Relaxed structures from a DFT study of a free-standing (011) film of 8 cation layers cut from polar orthorhombic (Pca21) Hf0.5Zr0.5O2; polar axis c, Hf and Zr in alternate planes, with 4 H2O taken up on each face and 1 × (H⁺ taken off on the positive face and H⁺ added on the negative face) per 37 Å² cell

They can include metastable forms, forms that only their symmetry keeps from distorting, and reference structures, such as a clean host or a free molecule. Many lattices were held, and may come from another functional. Learned potentials proposed many of the starting structures, and made any amorphous part.

A film (16 H, 8 Hf, 40 O and 8 Zr atoms), relaxed in r2SCAN+rVV10:
72
Lattice="5.2481 0 0 0.0182 7.1418 0 0 0 33.2" pbc="T T F"
H 4.094 3.568 7.039
H 1.296 3.986 7.005
O 2.18 4.38 7.166
H 1.977 5.337 7.243
O 4.902 3.795 7.517
H 4.555 5.417 7.627
H 2.094 0.624 7.912
O 4.35 6.363 7.874
H 3.36 6.465 8
O 1.822 6.88 8.17
H 2.742 4.279 8.796
O 4.005 1.588 9.269
Hf 0.197 0.117 9.485
O 1.319 1.918 9.512
Zr 5.169 3.364 9.52
O 3.187 4.272 9.681
O 0.672 5.199 10.043
Hf 2.793 1.691 10.994
O 3.936 6.9 10.995
O 1.305 0.15 11.321
Zr 2.382 5.371 11.288
O 4.502 2.796 11.469
O 1.842 3.334 11.876
O 3.829 5.137 12.849
Zr 5.01 7.043 12.895
O 3.213 1.016 13.099
Hf 0.146 3.574 13.099
O 1.208 5.453 13.122
O 0.591 1.562 13.722
O 3.971 3.361 14.644
Hf 2.763 5.215 14.701
Zr 2.414 1.748 14.803
O 1.358 3.649 14.919
O 4.502 6.402 14.925
O 1.889 6.89 15.454
O 3.801 1.557 16.423
Zr 5.032 3.418 16.518
Hf 0.131 7.123 16.601
O 1.176 1.831 16.714
O 3.24 4.6 16.703
O 0.612 5.135 17.229
O 3.966 6.909 18.172
Hf 2.728 1.636 18.256
Zr 2.392 5.292 18.396
O 1.331 0.039 18.487
O 4.467 2.827 18.53
O 1.842 3.31 19.022
O 3.806 5.139 20.013
Zr 5.031 6.981 20.005
O 3.239 1.014 20.232
Hf 0.073 3.495 20.283
O 1.15 5.366 20.329
O 0.598 1.507 20.788
O 3.855 3.293 21.734
Hf 2.721 5.057 21.798
Zr 2.421 1.749 21.904
O 1.353 3.53 22.078
O 4.431 6.406 22.116
H 0.85 6.683 22.544
O 1.818 6.842 22.548
H 4.226 7.082 22.8
H 0.49 3.527 23.452
O 3.449 1.357 23.68
H 4.112 2.014 23.949
O 2.99 4.751 23.984
H 3.851 4.309 24.198
O 0.043 3.449 24.342
H 2.907 5.552 24.589
H 2.988 0.397 24.863
H 0.739 3.656 24.973
O 2.777 6.829 25.541
H 3.48 6.876 26.195

A film (16 H, 8 Hf, 40 O and 8 Zr atoms), relaxed in r2SCAN+rVV10:
72
Lattice="5.2481 0 0 0.0182 7.1418 0 0 0 33.2" pbc="T T F"
H 4.423 3.564 7.024
H 1.524 3.457 7.073
O 2.482 3.306 7.236
H 1.366 5.999 7.491
O 5.137 3.925 7.569
H 2.522 2.435 7.666
H 4.389 5.506 7.655
O 4.177 6.442 7.897
H 3.166 6.596 7.938
O 1.636 6.755 8.026
H 2.826 4.138 8.776
O 4.017 1.651 9.243
Hf 0.179 0.129 9.429
O 1.344 1.874 9.468
Zr 5.231 3.369 9.576
O 3.22 4.286 9.668
O 0.645 5.22 10.089
Hf 2.797 1.693 10.97
O 3.923 6.924 10.957
O 1.3 0.166 11.293
Zr 2.383 5.393 11.261
O 4.498 2.774 11.489
O 1.812 3.343 11.806
O 3.84 5.144 12.819
Zr 5.018 7.058 12.862
O 3.211 1.008 13.086
Hf 0.155 3.591 13.091
O 1.226 5.466 13.105
O 0.599 1.568 13.71
O 3.976 3.369 14.624
Hf 2.776 5.227 14.678
Zr 2.422 1.75 14.789
O 1.369 3.657 14.897
O 4.517 6.405 14.901
O 1.903 6.894 15.446
O 3.812 1.562 16.405
Zr 5.04 3.425 16.498
Hf 0.14 7.127 16.581
O 1.186 1.838 16.696
O 3.249 4.607 16.684
O 0.621 5.139 17.213
Hf 2.738 1.642 18.239
O 3.976 6.915 18.153
Zr 2.402 5.298 18.378
O 1.341 0.045 18.468
O 4.478 2.834 18.51
O 1.853 3.315 19.003
O 3.817 5.145 19.994
Zr 5.043 6.986 19.985
O 3.251 1.02 20.213
Hf 0.083 3.501 20.264
O 1.161 5.371 20.31
O 0.61 1.513 20.768
O 3.866 3.299 21.715
Hf 2.732 5.062 21.779
Zr 2.433 1.755 21.885
O 1.365 3.535 22.059
O 4.442 6.412 22.097
H 0.861 6.689 22.524
O 1.829 6.848 22.528
H 4.237 7.088 22.782
H 0.502 3.534 23.433
O 3.46 1.363 23.661
H 4.122 2.02 23.933
O 3 4.755 23.964
H 3.862 4.316 24.179
O 0.055 3.457 24.323
H 2.912 5.556 24.568
H 2.988 0.402 24.838
H 0.751 3.667 24.954
O 2.77 6.834 25.514
H 3.465 6.884 26.176

A film (16 H, 8 Hf, 40 O and 8 Zr atoms), relaxed in r2SCAN+rVV10:
72
Lattice="5.2481 0 0 0.0182 7.1418 0 0 0 31.6" pbc="T T F"
H 1.526 3.449 7.027
H 4.428 3.553 6.978
O 2.484 3.297 7.188
H 1.369 5.988 7.437
O 5.141 3.916 7.523
H 2.524 2.425 7.616
H 4.392 5.495 7.606
O 4.179 6.43 7.845
H 3.168 6.585 7.885
O 1.64 6.744 7.971
H 2.832 4.126 8.723
O 4.021 1.643 9.19
Hf 0.181 0.12 9.374
O 1.348 1.864 9.412
Zr 5.237 3.36 9.53
O 3.223 4.275 9.616
O 0.648 5.214 10.036
Hf 2.8 1.683 10.915
O 3.926 6.915 10.902
O 1.302 0.159 11.239
Zr 2.387 5.386 11.205
O 4.5 2.763 11.439
O 1.812 3.335 11.748
O 3.844 5.135 12.763
Zr 5.021 7.052 12.807
O 3.213 1 13.032
Hf 0.16 3.583 13.037
O 1.23 5.46 13.051
O 0.604 1.559 13.659
O 3.982 3.36 14.569
Hf 2.781 5.219 14.622
Zr 2.429 1.743 14.738
O 1.374 3.651 14.841
O 4.519 6.402 14.844
O 1.907 6.885 15.396
O 3.813 1.561 16.356
Zr 5.047 3.413 16.444
Hf 0.14 7.132 16.521
O 1.194 1.836 16.638
O 3.258 4.594 16.627
O 0.622 5.136 17.153
O 3.969 6.914 18.091
Hf 2.744 1.633 18.209
Zr 2.398 5.314 18.3
O 1.326 0.056 18.401
O 4.501 2.79 18.465
O 1.87 3.318 18.941
O 3.868 5.128 19.89
Zr 5.041 7 19.924
O 3.223 0.959 20.204
Hf 0.11 3.5 20.193
O 1.196 5.389 20.219
O 0.618 1.513 20.734
O 3.844 3.236 21.574
Hf 2.787 5.035 21.639
Zr 2.361 1.752 21.908
O 1.373 3.605 22.001
O 4.517 6.35 22.044
H 0.975 6.623 22.548
O 1.943 6.76 22.495
H 4.276 7.042 22.685
H 0.711 4.176 23.436
O 3.585 1.537 23.634
H 5.18 1.581 23.762
O 0.921 1.674 23.902
H 3.294 3.577 23.935
O 3.224 4.553 23.881
H 4.149 4.813 24.135
H 3.119 1.019 24.3
H 0.96 2.527 24.365
O 0.501 4.444 24.372
H 1.263 4.981 24.622
